Relaxed structures: Cmmm BiTi8O7(010) on P21/c SrNb2O6(011)

4 cells of BiTi8O7(010) on 1 of SrNb2O6(011), with [100] along [100]; the film is strained by +2.4% and −1.4% in the plane and +0.1% along its normal. The learned potential PET-MAD placed the film on the substrate, for up to three pairs of terminations. DFT then relaxed up to 6 Å on each side of the interface, with the rest of the substrate held and the rest of the film rigid, and the same atoms of each slab alone.

The strained slab of Cmmm BiTi8O7(010) alone (8 Bi, 56 O and 64 Ti atoms), relaxed in r2SCAN+rVV10:
128
Lattice="7.6884 0 0 0.068 12.3395 0 0 0 28" pbc="T T F"
Bi 1.926 0.855 6.498
O 5.771 0.855 6.541
Bi 1.944 3.94 6.497
O 5.788 3.94 6.541
Bi 1.96 7.025 6.498
O 5.805 7.025 6.541
Bi 1.977 10.11 6.497
O 5.822 10.11 6.541
Ti 4.464 2.403 6.904
Ti 7.095 2.392 6.904
Ti 4.481 5.487 6.904
Ti 7.112 5.477 6.904
Ti 4.498 8.573 6.904
Ti 7.129 8.561 6.904
Ti 7.145 11.646 6.904
Ti 4.514 11.658 6.904
O 4.438 2.396 8.805
O 7.122 2.401 8.805
O 4.455 5.481 8.805
O 7.139 5.486 8.806
O 4.472 8.565 8.805
O 7.156 8.571 8.806
O 4.489 11.65 8.805
O 7.173 11.655 8.805
Ti 0.526 0.857 9.631
Ti 3.329 0.855 9.631
Ti 0.543 3.942 9.631
Ti 3.346 3.94 9.631
Ti 0.56 7.027 9.631
Ti 3.363 7.024 9.631
Ti 0.577 10.111 9.631
Ti 3.38 10.109 9.631
O 1.936 2.398 9.742
O 1.953 5.483 9.742
O 1.97 8.568 9.742
O 1.987 11.653 9.742
Ti 5.779 2.398 10.248
Ti 5.796 5.484 10.248
Ti 5.813 8.568 10.248
Ti 5.83 11.653 10.248
Ti 1.937 2.398 11.756
Ti 1.954 5.483 11.756
Ti 1.971 8.568 11.756
Ti 1.988 11.653 11.756
O 5.781 2.397 12.198
O 5.798 5.482 12.198
O 5.815 8.567 12.198
O 5.832 11.652 12.198
Ti 7.189 0.848 12.315
Ti 4.356 0.867 12.32
Ti 7.206 3.932 12.315
Ti 4.373 3.952 12.32
Ti 4.391 7.037 12.32
Ti 7.223 7.017 12.315
Ti 4.407 10.122 12.32
Ti 7.24 10.102 12.315
O 0.56 2.404 13.182
O 3.31 2.397 13.184
O 0.577 5.489 13.182
O 3.327 5.482 13.184
O 0.594 8.574 13.182
O 3.344 8.567 13.184
O 0.611 11.659 13.182
O 3.361 11.652 13.184
O 1.93 0.855 15.191
Bi 5.775 0.858 15.187
Ti 0.631 2.351 15.187
Ti 3.252 2.439 15.192
O 1.947 3.94 15.191
Bi 5.792 3.943 15.187
Ti 0.649 5.436 15.187
Ti 3.269 5.524 15.192
O 1.964 7.025 15.191
Bi 5.809 7.028 15.187
Ti 0.665 8.521 15.187
Ti 3.286 8.609 15.192
O 1.981 10.11 15.191
Bi 5.826 10.113 15.187
Ti 0.682 11.606 15.187
Ti 3.303 11.694 15.192
O 0.536 2.395 17.187
O 3.336 2.407 17.191
O 0.553 5.48 17.187
O 3.353 5.492 17.191
O 0.57 8.565 17.187
O 3.37 8.577 17.191
O 0.587 11.649 17.187
O 3.387 11.662 17.191
Ti 4.374 0.864 18.082
Ti 7.175 0.857 18.085
Ti 4.391 3.949 18.082
Ti 7.192 3.941 18.085
Ti 4.408 7.034 18.082
Ti 7.209 7.026 18.085
Ti 4.425 10.118 18.082
Ti 7.226 10.111 18.085
O 5.783 2.402 18.209
O 5.8 5.487 18.209
O 5.817 8.572 18.209
O 5.834 11.656 18.209
Ti 1.936 2.401 18.566
Ti 1.953 5.486 18.566
Ti 1.97 8.57 18.566
Ti 1.987 11.655 18.566
Ti 5.779 2.406 20.228
Ti 5.796 5.491 20.228
Ti 5.814 8.576 20.228
Ti 5.83 11.661 20.228
O 1.936 2.401 20.533
O 1.953 5.486 20.533
O 1.97 8.57 20.533
O 1.987 11.655 20.533
Ti 3.393 0.86 20.646
Ti 3.41 3.945 20.646
Ti 3.427 7.03 20.646
Ti 3.444 10.115 20.646
Ti 0.464 0.864 20.65
Ti 0.481 3.949 20.65
Ti 0.498 7.033 20.65
Ti 0.515 10.118 20.65
O 4.304 2.398 21.446
O 7.256 2.412 21.448
O 4.321 5.482 21.446
O 7.273 5.496 21.448
O 4.338 8.567 21.446
O 7.29 8.581 21.448
O 4.355 11.652 21.446
O 7.307 11.666 21.448
